Relaxed structures from a DFT study of these cases:
- a 2-atom Ag cluster on bare TiN(111), ending in Ti
- a single Ag adatom on bare TiN(111), ending in Ti
- a 3-atom Ag cluster on bare TiN(111), ending in Ti
- a 4-atom Ag cluster on bare TiN(111), ending in Ti
- a 5-atom Ag cluster on bare TiN(111), ending in Ti
- a 6-atom Ag cluster on bare TiN(111), ending in Ti

They can include metastable forms and reference structures, such as a clean host or a free molecule. Learned potentials proposed many of the starting structures, and made any amorphous part.

A slab (Ag4N36O12Ti48, net moment 3.6 μB), relaxed in PBEsol with the first 48 atoms held:
100
Lattice="10.3475 0 0 -5.1737 8.9612 0 0 0 26.7" pbc="T T F"
O 1.725 0 2
O 6.898 0 2
O -0.862 1.494 2
O 4.311 1.494 2
O 1.725 2.987 2
O 6.898 2.987 2
O -0.862 4.481 2
O 4.311 4.481 2
O -3.449 5.974 2
O 1.725 5.974 2
O -0.862 7.468 2
O 4.311 7.468 2
Ti 3.449 0 2.95
Ti 8.623 0 2.95
Ti 0.862 1.494 2.95
Ti 6.036 1.494 2.95
Ti -1.725 2.987 2.95
Ti 3.449 2.987 2.95
Ti 0.862 4.481 2.95
Ti 6.036 4.481 2.95
Ti -1.725 5.974 2.95
Ti 3.449 5.974 2.95
Ti -4.312 7.468 2.95
Ti 0.862 7.468 2.95
N 0 0 4.17
N 5.174 0 4.17
N 2.587 1.494 4.17
N 7.761 1.494 4.17
N 0 2.987 4.17
N 5.174 2.987 4.17
N -2.587 4.481 4.17
N 2.587 4.481 4.17
N 0 5.974 4.17
N 5.174 5.974 4.17
N -2.587 7.468 4.17
N 2.587 7.468 4.17
Ti 1.725 0 5.389
Ti 6.898 0 5.389
Ti -0.862 1.494 5.389
Ti 4.311 1.494 5.389
Ti 1.725 2.987 5.389
Ti 6.898 2.987 5.389
Ti -0.862 4.481 5.389
Ti 4.311 4.481 5.389
Ti -3.449 5.974 5.389
Ti 1.725 5.974 5.389
Ti -0.862 7.468 5.389
Ti 4.311 7.468 5.389
N 8.626 0 6.61
N 0.864 1.489 6.611
N 6.035 1.497 6.61
N -1.724 2.988 6.61
N 3.446 2.985 6.613
N 0.863 4.481 6.609
N 6.032 4.48 6.611
N -1.724 5.975 6.609
N 3.448 5.973 6.613
N 0.865 7.472 6.611
N 6.035 7.464 6.613
N -1.725 8.96 6.612
Ti 5.174 0.004 7.836
Ti 2.588 1.487 7.841
Ti 7.762 1.496 7.837
Ti -0.001 2.986 7.837
Ti 5.164 2.986 7.838
Ti 2.587 4.48 7.839
Ti 7.76 4.479 7.837
Ti 0.003 5.979 7.835
Ti 5.167 5.972 7.841
Ti -2.588 7.468 7.839
Ti 2.59 7.47 7.837
Ti 5.177 8.952 7.838
N 6.906 0.014 9.054
N -0.856 1.484 9.059
N 4.298 1.494 9.068
N 1.729 2.976 9.053
N 6.887 2.988 9.059
N -0.858 4.488 9.062
N 4.296 4.48 9.066
N 1.729 5.985 9.058
N 6.886 5.973 9.053
N -0.855 7.478 9.058
N 4.318 7.456 9.068
N -3.442 8.948 9.066
Ti 0.869 1.487 10.14
Ti 6.032 1.495 10.14
Ti 8.622 2.985 10.148
Ti 0.875 4.481 10.134
Ti 6.027 4.483 10.14
Ti -1.731 5.985 10.134
Ti 0.873 7.487 10.145
Ti 3.452 8.959 10.141
Ti 3.435 2.988 10.162
Ti 3.44 5.974 10.16
Ti -4.304 7.455 10.163
Ti -1.72 8.953 10.16
Ag 7.795 1.556 12.29
Ag -0.022 3.02 12.307
Ag -2.547 4.479 12.307
Ag -0.025 5.932 12.271

A slab (Ag4N36O12Ti48, net moment 3.7 μB), relaxed in PBEsol with the first 48 atoms held:
100
Lattice="10.3475 0 0 -5.1737 8.9612 0 0 0 26.7" pbc="T T F"
O 1.725 0 2
O 6.898 0 2
O -0.862 1.494 2
O 4.311 1.494 2
O 1.725 2.987 2
O 6.898 2.987 2
O -0.862 4.481 2
O 4.311 4.481 2
O -3.449 5.974 2
O 1.725 5.974 2
O -0.862 7.468 2
O 4.311 7.468 2
Ti 3.449 0 2.95
Ti 8.623 0 2.95
Ti 0.862 1.494 2.95
Ti 6.036 1.494 2.95
Ti -1.725 2.987 2.95
Ti 3.449 2.987 2.95
Ti 0.862 4.481 2.95
Ti 6.036 4.481 2.95
Ti -1.725 5.974 2.95
Ti 3.449 5.974 2.95
Ti -4.312 7.468 2.95
Ti 0.862 7.468 2.95
N 0 0 4.17
N 5.174 0 4.17
N 2.587 1.494 4.17
N 7.761 1.494 4.17
N 0 2.987 4.17
N 5.174 2.987 4.17
N -2.587 4.481 4.17
N 2.587 4.481 4.17
N 0 5.974 4.17
N 5.174 5.974 4.17
N -2.587 7.468 4.17
N 2.587 7.468 4.17
Ti 1.725 0 5.389
Ti 6.898 0 5.389
Ti -0.862 1.494 5.389
Ti 4.311 1.494 5.389
Ti 1.725 2.987 5.389
Ti 6.898 2.987 5.389
Ti -0.862 4.481 5.389
Ti 4.311 4.481 5.389
Ti -3.449 5.974 5.389
Ti 1.725 5.974 5.389
Ti -0.862 7.468 5.389
Ti 4.311 7.468 5.389
N 3.447 0.002 6.611
N 0.859 1.494 6.612
N 6.038 1.498 6.613
N -1.722 2.991 6.61
N 3.446 2.988 6.611
N 0.866 4.478 6.612
N 6.038 4.485 6.61
N -1.722 5.978 6.611
N 3.451 5.972 6.612
N 0.865 7.467 6.611
N 6.032 7.469 6.612
N 3.452 8.959 6.611
Ti 0 0.002 7.847
Ti 5.175 0.003 7.829
Ti 2.578 1.495 7.836
Ti 7.767 1.493 7.832
Ti 0.001 2.987 7.847
Ti 5.171 2.992 7.832
Ti -2.582 4.489 7.835
Ti 2.588 4.482 7.847
Ti 0.002 5.966 7.837
Ti 5.173 5.975 7.848
Ti -2.595 7.466 7.836
Ti 2.592 7.461 7.835
N 6.905 0 9.041
N 4.308 1.5 9.041
N 6.903 2.994 9.036
N -0.865 7.463 9.04
N 1.716 0 9.066
N -0.856 1.496 9.073
N 1.719 2.991 9.07
N -0.855 4.481 9.067
N 4.311 4.487 9.074
N -3.453 5.981 9.067
N 1.729 5.967 9.066
N 4.318 7.465 9.07
Ti 3.438 0.005 10.131
Ti 6.044 1.508 10.144
Ti -1.726 3.001 10.142
Ti 3.445 2.985 10.139
Ti 6.048 4.486 10.142
Ti -1.723 5.978 10.146
Ti 0.872 7.461 10.131
Ti 3.449 8.956 10.139
Ti 0.867 1.496 10.162
Ti 0.864 4.485 10.161
Ti 3.449 5.98 10.162
Ti -4.309 7.472 10.161
Ag 6.867 0.001 12.301
Ag 4.33 1.465 12.301
Ag 6.863 2.924 12.289
Ag -0.833 7.512 12.269

A slab (Ag4N36O12Ti48, net moment 4.4 μB), relaxed in PBEsol with the first 48 atoms held:
100
Lattice="10.3475 0 0 -5.1737 8.9612 0 0 0 26.7" pbc="T T F"
O 1.725 0 2
O 6.898 0 2
O -0.862 1.494 2
O 4.311 1.494 2
O 1.725 2.987 2
O 6.898 2.987 2
O -0.862 4.481 2
O 4.311 4.481 2
O -3.449 5.974 2
O 1.725 5.974 2
O -0.862 7.468 2
O 4.311 7.468 2
Ti 3.449 0 2.95
Ti 8.623 0 2.95
Ti 0.862 1.494 2.95
Ti 6.036 1.494 2.95
Ti -1.725 2.987 2.95
Ti 3.449 2.987 2.95
Ti 0.862 4.481 2.95
Ti 6.036 4.481 2.95
Ti -1.725 5.974 2.95
Ti 3.449 5.974 2.95
Ti -4.312 7.468 2.95
Ti 0.862 7.468 2.95
N 0 0 4.17
N 5.174 0 4.17
N 2.587 1.494 4.17
N 7.761 1.494 4.17
N 0 2.987 4.17
N 5.174 2.987 4.17
N -2.587 4.481 4.17
N 2.587 4.481 4.17
N 0 5.974 4.17
N 5.174 5.974 4.17
N -2.587 7.468 4.17
N 2.587 7.468 4.17
Ti 1.725 0 5.389
Ti 6.898 0 5.389
Ti -0.862 1.494 5.389
Ti 4.311 1.494 5.389
Ti 1.725 2.987 5.389
Ti 6.898 2.987 5.389
Ti -0.862 4.481 5.389
Ti 4.311 4.481 5.389
Ti -3.449 5.974 5.389
Ti 1.725 5.974 5.389
Ti -0.862 7.468 5.389
Ti 4.311 7.468 5.389
N 3.445 0 6.612
N 8.623 0 6.612
N 0.862 1.496 6.61
N 6.034 1.492 6.61
N -1.723 2.988 6.61
N 3.449 2.987 6.612
N 0.864 4.484 6.612
N 6.038 4.477 6.612
N -1.724 5.974 6.612
N 3.451 5.973 6.61
N 0.86 7.469 6.61
N 6.035 7.465 6.61
Ti 5.163 0 7.837
Ti 10.342 0 7.842
Ti 2.587 1.496 7.84
Ti 7.763 1.489 7.842
Ti 0.005 2.996 7.837
Ti 5.171 2.985 7.839
Ti -2.585 4.482 7.84
Ti 2.589 4.479 7.84
Ti -0.002 5.975 7.839
Ti 5.179 5.965 7.837
Ti -2.587 7.465 7.839
Ti 2.589 7.472 7.842
N 1.726 0 9.057
N 6.888 0 9.054
N -0.858 1.502 9.054
N 4.298 1.492 9.063
N 1.73 2.999 9.063
N 6.897 2.989 9.057
N -0.855 4.491 9.063
N 4.319 4.47 9.063
N 1.724 5.973 9.057
N 6.903 5.962 9.063
N -0.876 7.469 9.063
N 4.316 7.459 9.054
Ti 0.86 1.49 10.138
Ti 6.041 1.494 10.138
Ti 3.449 2.988 10.147
Ti 8.621 2.983 10.137
Ti -1.724 5.975 10.147
Ti 3.447 5.979 10.138
Ti -4.313 7.472 10.138
Ti 0.867 7.468 10.138
Ti 3.437 0 10.159
Ti 8.623 0.001 10.165
Ti 0.869 4.492 10.16
Ti 6.042 4.47 10.159
Ag 10.303 -0.001 12.328
Ag 7.782 1.455 12.328
Ag 2.607 7.504 12.328
Ag 3.448 8.959 14.473

A slab (Ag4N36O12Ti48, net moment 4.6 μB), relaxed in PBEsol with the first 48 atoms held:
100
Lattice="10.3475 0 0 -5.1737 8.9612 0 0 0 26.7" pbc="T T F"
O 1.725 0 2
O 6.898 0 2
O -0.862 1.494 2
O 4.311 1.494 2
O 1.725 2.987 2
O 6.898 2.987 2
O -0.862 4.481 2
O 4.311 4.481 2
O -3.449 5.974 2
O 1.725 5.974 2
O -0.862 7.468 2
O 4.311 7.468 2
Ti 3.449 0 2.95
Ti 8.623 0 2.95
Ti 0.862 1.494 2.95
Ti 6.036 1.494 2.95
Ti -1.725 2.987 2.95
Ti 3.449 2.987 2.95
Ti 0.862 4.481 2.95
Ti 6.036 4.481 2.95
Ti -1.725 5.974 2.95
Ti 3.449 5.974 2.95
Ti -4.312 7.468 2.95
Ti 0.862 7.468 2.95
N 0 0 4.17
N 5.174 0 4.17
N 2.587 1.494 4.17
N 7.761 1.494 4.17
N 0 2.987 4.17
N 5.174 2.987 4.17
N -2.587 4.481 4.17
N 2.587 4.481 4.17
N 0 5.974 4.17
N 5.174 5.974 4.17
N -2.587 7.468 4.17
N 2.587 7.468 4.17
Ti 1.725 0 5.389
Ti 6.898 0 5.389
Ti -0.862 1.494 5.389
Ti 4.311 1.494 5.389
Ti 1.725 2.987 5.389
Ti 6.898 2.987 5.389
Ti -0.862 4.481 5.389
Ti 4.311 4.481 5.389
Ti -3.449 5.974 5.389
Ti 1.725 5.974 5.389
Ti -0.862 7.468 5.389
Ti 4.311 7.468 5.389
N 3.444 0.002 6.613
N 8.624 0.002 6.615
N 0.864 1.498 6.611
N 6.033 1.494 6.611
N -1.721 2.991 6.611
N 3.45 2.989 6.613
N 0.866 4.487 6.613
N 6.039 4.477 6.613
N -1.724 5.975 6.613
N 3.452 5.973 6.611
N -4.31 7.466 6.611
N 0.859 7.47 6.611
Ti 0.006 0 7.836
Ti 5.16 0.001 7.836
Ti 2.587 1.492 7.845
Ti 7.758 1.499 7.836
Ti 0.007 3 7.836
Ti 5.177 2.989 7.845
Ti 2.585 4.483 7.845
Ti 7.759 4.48 7.845
Ti 0.003 5.974 7.846
Ti 5.181 5.962 7.837
Ti -2.587 7.471 7.845
Ti 2.584 7.464 7.835
N 6.895 0.002 9.029
N -0.859 1.5 9.029
N 4.315 7.466 9.029
N 1.728 0.002 9.073
N 4.308 1.495 9.068
N 1.728 2.993 9.068
N 6.898 2.991 9.073
N -0.859 4.486 9.068
N 4.315 4.479 9.068
N -3.446 5.972 9.068
N 1.724 5.974 9.073
N -0.865 7.47 9.068
Ti 0.853 1.507 10.14
Ti 6.036 1.484 10.14
Ti -1.709 2.986 10.141
Ti 3.451 2.991 10.147
Ti -1.723 5.978 10.148
Ti 3.465 5.984 10.14
Ti 0.863 7.486 10.14
Ti 6.027 7.463 10.14
Ti 3.447 0.003 10.161
Ti 8.625 0.004 10.165
Ti 0.866 4.487 10.161
Ti 6.04 4.48 10.161
Ag 6.941 0.006 12.328
Ag 9.469 1.464 12.328
Ag 4.295 7.506 12.328
Ag 8.626 0.004 14.466

A slab (Ag4N36O12Ti48, net moment 5.7 μB), relaxed in r2SCAN+rVV10 with the first 48 atoms held:
100
Lattice="10.3475 0 0 -5.1737 8.9612 0 0 0 26.7" pbc="T T F"
O 1.725 0 2
O 6.898 0 2
O -0.862 1.494 2
O 4.311 1.494 2
O 1.725 2.987 2
O 6.898 2.987 2
O -0.862 4.481 2
O 4.311 4.481 2
O -3.449 5.974 2
O 1.725 5.974 2
O -0.862 7.468 2
O 4.311 7.468 2
Ti 3.449 0 2.95
Ti 8.623 0 2.95
Ti 0.862 1.494 2.95
Ti 6.036 1.494 2.95
Ti -1.725 2.987 2.95
Ti 3.449 2.987 2.95
Ti 0.862 4.481 2.95
Ti 6.036 4.481 2.95
Ti -1.725 5.974 2.95
Ti 3.449 5.974 2.95
Ti -4.312 7.468 2.95
Ti 0.862 7.468 2.95
N 0 0 4.17
N 5.174 0 4.17
N 2.587 1.494 4.17
N 7.761 1.494 4.17
N 0 2.987 4.17
N 5.174 2.987 4.17
N -2.587 4.481 4.17
N 2.587 4.481 4.17
N 0 5.974 4.17
N 5.174 5.974 4.17
N -2.587 7.468 4.17
N 2.587 7.468 4.17
Ti 1.725 0 5.389
Ti 6.898 0 5.389
Ti -0.862 1.494 5.389
Ti 4.311 1.494 5.389
Ti 1.725 2.987 5.389
Ti 6.898 2.987 5.389
Ti -0.862 4.481 5.389
Ti 4.311 4.481 5.389
Ti -3.449 5.974 5.389
Ti 1.725 5.974 5.389
Ti -0.862 7.468 5.389
Ti 4.311 7.468 5.389
N 3.449 0 6.628
N 8.624 0 6.626
N 0.864 1.493 6.627
N 6.035 1.495 6.626
N -1.724 2.988 6.626
N 3.449 2.987 6.628
N 0.862 4.481 6.625
N 6.034 4.482 6.627
N -1.725 5.974 6.625
N 3.449 5.974 6.628
N -4.312 7.468 6.628
N 0.862 7.468 6.626
Ti 2.591 1.493 7.865
Ti 7.762 1.495 7.865
Ti -0.004 2.988 7.867
Ti 5.171 2.987 7.863
Ti -2.584 4.477 7.867
Ti 2.588 4.479 7.865
Ti 0 5.974 7.863
Ti 5.171 5.977 7.865
Ti -2.589 7.468 7.865
Ti 2.585 7.468 7.862
Ti -5.173 8.959 7.863
Ti 0.001 8.96 7.862
N 6.905 0.011 9.077
N -0.857 1.484 9.087
N 4.301 1.494 9.086
N 1.73 2.976 9.076
N 6.888 2.987 9.087
N -0.858 4.488 9.101
N 4.301 4.483 9.081
N 1.726 5.984 9.081
N 6.885 5.973 9.076
N -0.855 7.473 9.081
N 4.317 7.459 9.086
N -3.442 8.954 9.081
Ti 0.872 1.485 10.195
Ti 6.029 1.491 10.196
Ti 3.44 2.993 10.227
Ti 8.619 2.98 10.208
Ti 0.884 4.477 10.187
Ti 6.023 4.484 10.195
Ti -1.739 5.991 10.187
Ti 3.437 5.974 10.225
Ti -4.301 7.463 10.227
Ti 0.874 7.488 10.201
Ti -1.719 8.95 10.225
Ti 3.45 8.954 10.196
Ag -0.022 5.935 12.343
Ag 7.792 1.55 12.372
Ag -0.015 3.019 12.383
Ag -2.552 4.484 12.383

A slab (Ag4N36O12Ti48, net moment 4.9 μB), relaxed in RPBE with the first 48 atoms held:
100
Lattice="10.3475 0 0 -5.1737 8.9612 0 0 0 26.7" pbc="T T F"
O 1.725 0 2
O 6.898 0 2
O -0.862 1.494 2
O 4.311 1.494 2
O 1.725 2.987 2
O 6.898 2.987 2
O -0.862 4.481 2
O 4.311 4.481 2
O -3.449 5.974 2
O 1.725 5.974 2
O -0.862 7.468 2
O 4.311 7.468 2
Ti 3.449 0 2.95
Ti 8.623 0 2.95
Ti 0.862 1.494 2.95
Ti 6.036 1.494 2.95
Ti -1.725 2.987 2.95
Ti 3.449 2.987 2.95
Ti 0.862 4.481 2.95
Ti 6.036 4.481 2.95
Ti -1.725 5.974 2.95
Ti 3.449 5.974 2.95
Ti -4.312 7.468 2.95
Ti 0.862 7.468 2.95
N 0 0 4.17
N 5.174 0 4.17
N 2.587 1.494 4.17
N 7.761 1.494 4.17
N 0 2.987 4.17
N 5.174 2.987 4.17
N -2.587 4.481 4.17
N 2.587 4.481 4.17
N 0 5.974 4.17
N 5.174 5.974 4.17
N -2.587 7.468 4.17
N 2.587 7.468 4.17
Ti 1.725 0 5.389
Ti 6.898 0 5.389
Ti -0.862 1.494 5.389
Ti 4.311 1.494 5.389
Ti 1.725 2.987 5.389
Ti 6.898 2.987 5.389
Ti -0.862 4.481 5.389
Ti 4.311 4.481 5.389
Ti -3.449 5.974 5.389
Ti 1.725 5.974 5.389
Ti -0.862 7.468 5.389
Ti 4.311 7.468 5.389
N 3.448 0 6.661
N 8.625 0.001 6.659
N 0.863 1.493 6.66
N 6.036 1.496 6.659
N -1.724 2.989 6.661
N 3.448 2.987 6.662
N 0.862 4.48 6.66
N 6.035 4.481 6.66
N -1.725 5.974 6.66
N 3.449 5.973 6.661
N -4.312 7.467 6.662
N 0.863 7.468 6.659
Ti 5.175 0 7.912
Ti 2.59 1.493 7.919
Ti 7.763 1.498 7.919
Ti -0.006 2.988 7.924
Ti 5.171 2.988 7.916
Ti -2.583 4.476 7.924
Ti 2.586 4.48 7.92
Ti 0 5.974 7.917
Ti 5.172 5.976 7.919
Ti -2.587 7.467 7.92
Ti 2.586 7.469 7.912
Ti -5.172 8.959 7.916
N 6.905 0.012 9.153
N -0.859 1.488 9.169
N 4.3 1.494 9.163
N 1.729 2.979 9.159
N 6.891 2.987 9.169
N -0.86 4.484 9.182
N 4.299 4.482 9.161
N 1.727 5.982 9.161
N 6.889 5.974 9.159
N -0.857 7.474 9.161
N 4.318 7.458 9.163
N -3.442 8.951 9.161
Ti 0.873 1.483 10.287
Ti 6.027 1.492 10.286
Ti 3.44 2.99 10.317
Ti 8.618 2.979 10.327
Ti 0.877 4.48 10.293
Ti 6.022 4.484 10.287
Ti -1.733 5.986 10.293
Ti 3.441 5.975 10.313
Ti -4.305 7.461 10.317
Ti 0.875 7.489 10.286
Ti -1.72 8.955 10.312
Ti 3.453 8.953 10.286
Ag 0.028 6.021 12.539
Ag 7.743 1.462 12.56
Ag 0.056 2.979 12.575
Ag 7.727 4.525 12.575

A slab (Ag4N36O12Ti48, net moment 6.8 μB), relaxed in r2SCAN+rVV10 with the first 48 atoms held:
100
Lattice="10.3475 0 0 -5.1737 8.9612 0 0 0 26.7" pbc="T T F"
O 1.725 0 2
O 6.898 0 2
O -0.862 1.494 2
O 4.311 1.494 2
O 1.725 2.987 2
O 6.898 2.987 2
O -0.862 4.481 2
O 4.311 4.481 2
O -3.449 5.974 2
O 1.725 5.974 2
O -0.862 7.468 2
O 4.311 7.468 2
Ti 3.449 0 2.95
Ti 8.623 0 2.95
Ti 0.862 1.494 2.95
Ti 6.036 1.494 2.95
Ti -1.725 2.987 2.95
Ti 3.449 2.987 2.95
Ti 0.862 4.481 2.95
Ti 6.036 4.481 2.95
Ti -1.725 5.974 2.95
Ti 3.449 5.974 2.95
Ti -4.312 7.468 2.95
Ti 0.862 7.468 2.95
N 0 0 4.17
N 5.174 0 4.17
N 2.587 1.494 4.17
N 7.761 1.494 4.17
N 0 2.987 4.17
N 5.174 2.987 4.17
N -2.587 4.481 4.17
N 2.587 4.481 4.17
N 0 5.974 4.17
N 5.174 5.974 4.17
N -2.587 7.468 4.17
N 2.587 7.468 4.17
Ti 1.725 0 5.389
Ti 6.898 0 5.389
Ti -0.862 1.494 5.389
Ti 4.311 1.494 5.389
Ti 1.725 2.987 5.389
Ti 6.898 2.987 5.389
Ti -0.862 4.481 5.389
Ti 4.311 4.481 5.389
Ti -3.449 5.974 5.389
Ti 1.725 5.974 5.389
Ti -0.862 7.468 5.389
Ti 4.311 7.468 5.389
N 3.447 0 6.628
N 8.623 0 6.627
N 0.862 1.495 6.627
N 6.035 1.493 6.627
N -1.724 2.987 6.627
N 3.449 2.987 6.628
N 0.863 4.482 6.628
N 6.037 4.479 6.628
N -1.725 5.974 6.628
N 3.45 5.974 6.627
N -4.312 7.467 6.627
N 0.862 7.469 6.627
Ti 5.166 0 7.864
Ti 10.341 0 7.871
Ti 2.589 1.493 7.866
Ti 7.764 1.488 7.871
Ti 0.004 2.994 7.864
Ti 5.173 2.989 7.866
Ti -2.589 4.482 7.866
Ti 2.585 4.479 7.866
Ti -0.001 5.972 7.866
Ti 5.177 5.968 7.864
Ti -2.585 7.468 7.866
Ti 2.59 7.473 7.87
N 1.725 0 9.082
N 6.888 0 9.085
N -0.857 1.503 9.085
N 4.299 1.493 9.082
N 1.73 2.998 9.082
N 6.898 2.987 9.082
N -0.855 4.491 9.082
N 4.319 4.471 9.082
N 1.725 5.974 9.082
N 6.904 5.963 9.082
N -0.875 7.469 9.082
N 4.316 7.459 9.085
Ti 3.439 0 10.227
Ti 8.623 0 10.217
Ti 0.867 1.495 10.191
Ti 6.033 1.498 10.191
Ti -1.726 2.992 10.191
Ti 3.449 2.987 10.215
Ti 0.868 4.49 10.227
Ti 6.041 4.472 10.227
Ti -1.725 5.974 10.215
Ti 3.448 5.97 10.19
Ti -4.307 7.467 10.19
Ti 0.859 7.464 10.191
Ag 10.31 0 12.404
Ag 7.779 1.462 12.404
Ag 2.605 7.499 12.404
Ag 8.622 0 14.567

A slab (Ag4N36O12Ti48, net moment 6 μB), relaxed in RPBE with the first 48 atoms held:
100
Lattice="10.3475 0 0 -5.1737 8.9612 0 0 0 26.7" pbc="T T F"
O 1.725 0 2
O 6.898 0 2
O -0.862 1.494 2
O 4.311 1.494 2
O 1.725 2.987 2
O 6.898 2.987 2
O -0.862 4.481 2
O 4.311 4.481 2
O -3.449 5.974 2
O 1.725 5.974 2
O -0.862 7.468 2
O 4.311 7.468 2
Ti 3.449 0 2.95
Ti 8.623 0 2.95
Ti 0.862 1.494 2.95
Ti 6.036 1.494 2.95
Ti -1.725 2.987 2.95
Ti 3.449 2.987 2.95
Ti 0.862 4.481 2.95
Ti 6.036 4.481 2.95
Ti -1.725 5.974 2.95
Ti 3.449 5.974 2.95
Ti -4.312 7.468 2.95
Ti 0.862 7.468 2.95
N 0 0 4.17
N 5.174 0 4.17
N 2.587 1.494 4.17
N 7.761 1.494 4.17
N 0 2.987 4.17
N 5.174 2.987 4.17
N -2.587 4.481 4.17
N 2.587 4.481 4.17
N 0 5.974 4.17
N 5.174 5.974 4.17
N -2.587 7.468 4.17
N 2.587 7.468 4.17
Ti 1.725 0 5.389
Ti 6.898 0 5.389
Ti -0.862 1.494 5.389
Ti 4.311 1.494 5.389
Ti 1.725 2.987 5.389
Ti 6.898 2.987 5.389
Ti -0.862 4.481 5.389
Ti 4.311 4.481 5.389
Ti -3.449 5.974 5.389
Ti 1.725 5.974 5.389
Ti -0.862 7.468 5.389
Ti 4.311 7.468 5.389
N 3.447 0 6.661
N 8.623 0 6.662
N 0.862 1.494 6.66
N 6.036 1.493 6.66
N -1.724 2.987 6.66
N 3.449 2.987 6.66
N 0.863 4.482 6.661
N 6.037 4.479 6.661
N -1.724 5.974 6.66
N 3.45 5.975 6.66
N 0.862 7.469 6.66
N 6.035 7.467 6.66
Ti 5.167 0 7.917
Ti 10.339 0 7.925
Ti 2.589 1.493 7.919
Ti 7.765 1.487 7.925
Ti 0.003 2.993 7.916
Ti 5.173 2.989 7.919
Ti -2.588 4.482 7.919
Ti 2.586 4.479 7.919
Ti 0 5.973 7.919
Ti 5.177 5.968 7.916
Ti -2.585 7.468 7.919
Ti 2.591 7.475 7.925
N 1.725 0 9.161
N 6.891 0 9.167
N -0.859 1.5 9.167
N 4.3 1.492 9.161
N 1.729 2.998 9.161
N 6.898 2.988 9.161
N -0.855 4.49 9.161
N 4.319 4.471 9.161
N 1.724 5.974 9.161
N 6.903 5.963 9.161
N -0.874 7.469 9.161
N 4.315 7.461 9.167
Ti 3.439 0 10.316
Ti 8.623 0 10.333
Ti 0.867 1.494 10.285
Ti 6.033 1.498 10.285
Ti -1.726 2.992 10.284
Ti 3.449 2.987 10.301
Ti 0.867 4.49 10.316
Ti 6.041 4.472 10.316
Ti -1.725 5.974 10.301
Ti 3.447 5.97 10.285
Ti -4.306 7.467 10.285
Ti 0.859 7.464 10.285
Ag 0.02 0 12.597
Ag 7.752 1.511 12.597
Ag 2.578 7.452 12.598
Ag 8.624 0.001 14.847

A slab (Ag5N36O12Ti48), relaxed in PBEsol with the first 48 atoms held:
101
Lattice="10.3475 0 0 -5.1737 8.9612 0 0 0 26.7" pbc="T T F"
O 1.725 0 2
O 6.898 0 2
O -0.862 1.494 2
O 4.311 1.494 2
O 1.725 2.987 2
O 6.898 2.987 2
O -0.862 4.481 2
O 4.311 4.481 2
O -3.449 5.974 2
O 1.725 5.974 2
O -0.862 7.468 2
O 4.311 7.468 2
Ti 3.449 0 2.95
Ti 8.623 0 2.95
Ti 0.862 1.494 2.95
Ti 6.036 1.494 2.95
Ti -1.725 2.987 2.95
Ti 3.449 2.987 2.95
Ti 0.862 4.481 2.95
Ti 6.036 4.481 2.95
Ti -1.725 5.974 2.95
Ti 3.449 5.974 2.95
Ti -4.312 7.468 2.95
Ti 0.862 7.468 2.95
N 0 0 4.17
N 5.174 0 4.17
N 2.587 1.494 4.17
N 7.761 1.494 4.17
N 0 2.987 4.17
N 5.174 2.987 4.17
N -2.587 4.481 4.17
N 2.587 4.481 4.17
N 0 5.974 4.17
N 5.174 5.974 4.17
N -2.587 7.468 4.17
N 2.587 7.468 4.17
Ti 1.725 0 5.389
Ti 6.898 0 5.389
Ti -0.862 1.494 5.389
Ti 4.311 1.494 5.389
Ti 1.725 2.987 5.389
Ti 6.898 2.987 5.389
Ti -0.862 4.481 5.389
Ti 4.311 4.481 5.389
Ti -3.449 5.974 5.389
Ti 1.725 5.974 5.389
Ti -0.862 7.468 5.389
Ti 4.311 7.468 5.389
N 3.451 0.001 6.611
N 8.627 0.003 6.611
N 0.868 1.493 6.609
N 6.037 1.496 6.611
N -1.724 2.99 6.608
N 3.45 2.985 6.609
N 0.864 4.484 6.607
N 6.034 4.481 6.61
N -1.727 5.977 6.609
N 3.449 5.978 6.609
N -4.311 7.469 6.61
N 0.865 7.473 6.609
Ti 0.006 0 7.838
Ti 5.174 0.008 7.839
Ti 2.592 1.487 7.837
Ti 7.762 1.496 7.833
Ti 0.002 2.989 7.833
Ti 5.173 2.983 7.838
Ti 2.587 4.482 7.834
Ti 7.755 4.481 7.834
Ti 0.001 5.975 7.828
Ti 5.173 5.975 7.834
Ti -2.593 7.472 7.839
Ti 2.591 7.473 7.835
N -0.846 1.499 9.049
N 4.303 4.473 9.049
N -0.866 7.481 9.043
N 6.907 0.016 9.059
N 4.323 1.483 9.07
N 1.73 2.984 9.056
N 6.888 2.989 9.063
N -0.867 4.485 9.057
N 1.729 5.984 9.058
N 6.885 5.978 9.061
N 4.321 7.481 9.06
N -3.442 8.95 9.07
Ti 8.638 0.023 10.145
Ti 0.874 1.494 10.138
Ti -1.724 2.985 10.132
Ti 3.455 2.983 10.136
Ti 0.866 4.485 10.148
Ti 6.017 4.485 10.146
Ti -1.73 5.993 10.124
Ti 3.462 5.981 10.133
Ti 0.858 7.486 10.125
Ti 6.05 1.499 10.167
Ti 6.035 7.465 10.166
Ti -1.716 8.958 10.156
Ag 0.006 3.045 12.303
Ag -2.507 4.511 12.266
Ag 2.544 4.511 12.302
Ag -0.003 5.996 12.326
Ag 2.53 7.423 12.268
